Relaxed point defects in Hf2NbCo3 (R-3m)

Each is one defect in a periodic cell, named by the atoms that it adds and removes. Nearby atoms may have rearranged, and its site needn't be the most stable one. Unless it was free, the lattice is the bulk crystal's, which may come from another functional.

One Hf vacancy (Co24Hf15Nb8, net moment 2 μB), relaxed in r2SCAN:
47
Lattice="-5.162 -2.9803 -7.8044 5.162 -2.9803 -7.8044 0 -5.9606 7.8044" pbc="T T T"
Co 0 -7.432 -13.647
Co -1.275 -5.225 -13.647
Co 1.275 -5.225 -13.647
Nb 0 -8.876 -11.666
Nb -2.524 -4.503 -11.666
Nb 2.524 -4.503 -11.666
Co 0 -10.437 -9.745
Co -3.877 -3.722 -9.745
Co 3.877 -3.722 -9.745
Hf 0 -5.961 -9.097
Nb -2.569 -7.444 -7.793
Nb 2.569 -7.444 -7.793
Nb 0 -2.994 -7.793
Hf 0 -8.847 -7.352
Hf -2.499 -4.518 -7.352
Hf 2.499 -4.518 -7.352
Co -1.267 -6.692 -5.868
Co 1.267 -6.692 -5.868
Co 0 -4.497 -5.868
Co -2.569 -8.945 -5.83
Co 2.569 -8.945 -5.83
Co -3.869 -6.693 -5.83
Co 3.869 -6.693 -5.83
Co -1.3 -2.244 -5.83
Co 1.3 -2.244 -5.83
Hf 0 -9.027 -4.287
Hf -2.655 -4.427 -4.287
Hf 2.655 -4.427 -4.287
Nb 0 -5.961 -3.898
Hf -2.593 -7.458 -3.461
Hf 2.593 -7.458 -3.461
Hf 0 -2.967 -3.461
Co -1.338 -9.602 -1.921
Co 1.338 -9.602 -1.921
Co 0 -7.439 -1.936
Co -3.822 -5.298 -1.921
Co 3.822 -5.298 -1.921
Co -1.28 -5.221 -1.936
Co 1.28 -5.221 -1.936
Co -2.485 -2.981 -1.921
Co 2.485 -2.981 -1.921
Hf -2.577 -7.449 -0.423
Hf 2.577 -7.449 -0.423
Hf 0 -2.984 -0.423
Nb 0 0 0.001
Hf 0 -5.961 0.463
Hf 0 -5.961 3.482

One Nb vacancy (Co24Hf16Nb7), relaxed in r2SCAN:
47
Lattice="-5.162 -2.9803 -7.8044 5.162 -2.9803 -7.8044 0 -5.9606 7.8044" pbc="T T T"
Co 0 -7.351 -13.707
Co -1.204 -5.265 -13.707
Co 1.204 -5.265 -13.707
Hf 0 -5.961 -11.223
Hf 0 -5.961 -8.211
Nb 0 -2.98 -7.804
Hf 0 -8.973 -7.348
Hf -2.609 -4.454 -7.348
Hf 2.609 -4.454 -7.348
Co -2.564 -8.954 -5.868
Co 2.564 -8.954 -5.868
Co -3.875 -6.685 -5.868
Co -1.29 -6.705 -5.856
Co 1.29 -6.705 -5.856
Co 3.875 -6.685 -5.868
Co 0 -4.471 -5.856
Co -1.31 -2.243 -5.868
Co 1.31 -2.243 -5.868
Hf 0 -8.93 -4.335
Hf -2.572 -4.476 -4.335
Hf 2.572 -4.476 -4.335
Nb 0 -5.961 -3.902
Nb -2.581 -1.49 -3.901
Nb 2.581 -1.49 -3.901
Hf -2.572 -7.445 -3.471
Hf 2.572 -7.445 -3.471
Hf 0 -2.991 -3.471
Co -1.31 -9.678 -1.936
Co 1.31 -9.678 -1.936
Co 0 -7.451 -1.948
Co -3.874 -5.236 -1.936
Co -1.29 -5.216 -1.948
Co 1.29 -5.216 -1.948
Co 3.874 -5.236 -1.936
Co -2.564 -2.968 -1.936
Co 2.564 -2.968 -1.936
Hf -2.609 -7.467 -0.458
Hf 2.609 -7.467 -0.458
Hf 0 -2.948 -0.458
Nb -2.581 -4.47 0
Nb 2.581 -4.47 0
Hf 0 -5.961 0.405
Hf 0 -5.961 3.417
Nb 0 -2.98 3.903
Co -1.204 -6.656 5.903
Co 1.204 -6.656 5.903
Co 0 -4.57 5.903

One Co vacancy (Co23Hf16Nb8, net moment 1.7 μB), relaxed in r2SCAN:
47
Lattice="-5.162 -2.9803 -7.8044 5.162 -2.9803 -7.8044 0 -5.9606 7.8044" pbc="T T T"
Co 1.305 -5.206 -13.586
Nb 2.581 -4.556 -11.536
Hf -0.055 -6 -11.273
Co 1.269 -3.71 -9.704
Co 3.893 -3.71 -9.704
Hf -0.055 -5.921 -8.238
Nb 0.021 -11.884 -7.776
Nb -2.581 -7.442 -7.811
Hf 0.027 -8.888 -7.364
Hf 2.581 -4.403 -7.392
Hf -2.581 -4.437 -7.323
Co -1.291 -6.711 -5.859
Co 1.305 -6.715 -5.925
Co 0 -4.47 -5.853
Co -1.291 -11.171 -5.848
Co -1.305 -2.226 -5.782
Hf 2.581 -4.503 -4.384
Hf 0.027 -8.994 -4.343
Hf -2.581 -4.538 -4.315
Nb 0.021 -5.998 -3.93
Nb 2.581 -1.499 -3.896
Hf -2.581 -7.488 -3.459
Hf 2.581 -7.507 -3.489
Hf 0.055 -3.02 -3.469
Co 0 -7.451 -1.951
Co -3.893 -5.231 -2.003
Co -1.269 -5.231 -2.003
Co 1.295 -5.224 -1.969
Co 3.867 -5.224 -1.969
Co 2.581 -2.98 -1.951
Co -3.867 -9.677 -1.934
Co -1.295 -9.677 -1.934
Hf -2.581 -7.395 -0.414
Hf 2.581 -7.413 -0.443
Hf 0.055 -2.941 -0.434
Nb -2.581 -4.385 -0.171
Nb -0.021 -8.903 0.028
Hf -0.027 -5.908 0.441
Co -1.305 -3.735 1.879
Co 1.291 -3.73 1.946
Co 1.291 -8.191 1.956
Co -2.581 -5.961 1.951
Co 2.581 -5.961 1.951
Co 0 -1.49 1.951
Hf -0.027 -6.013 3.461
Nb -0.021 -3.018 3.874
Co 0 -4.47 5.853
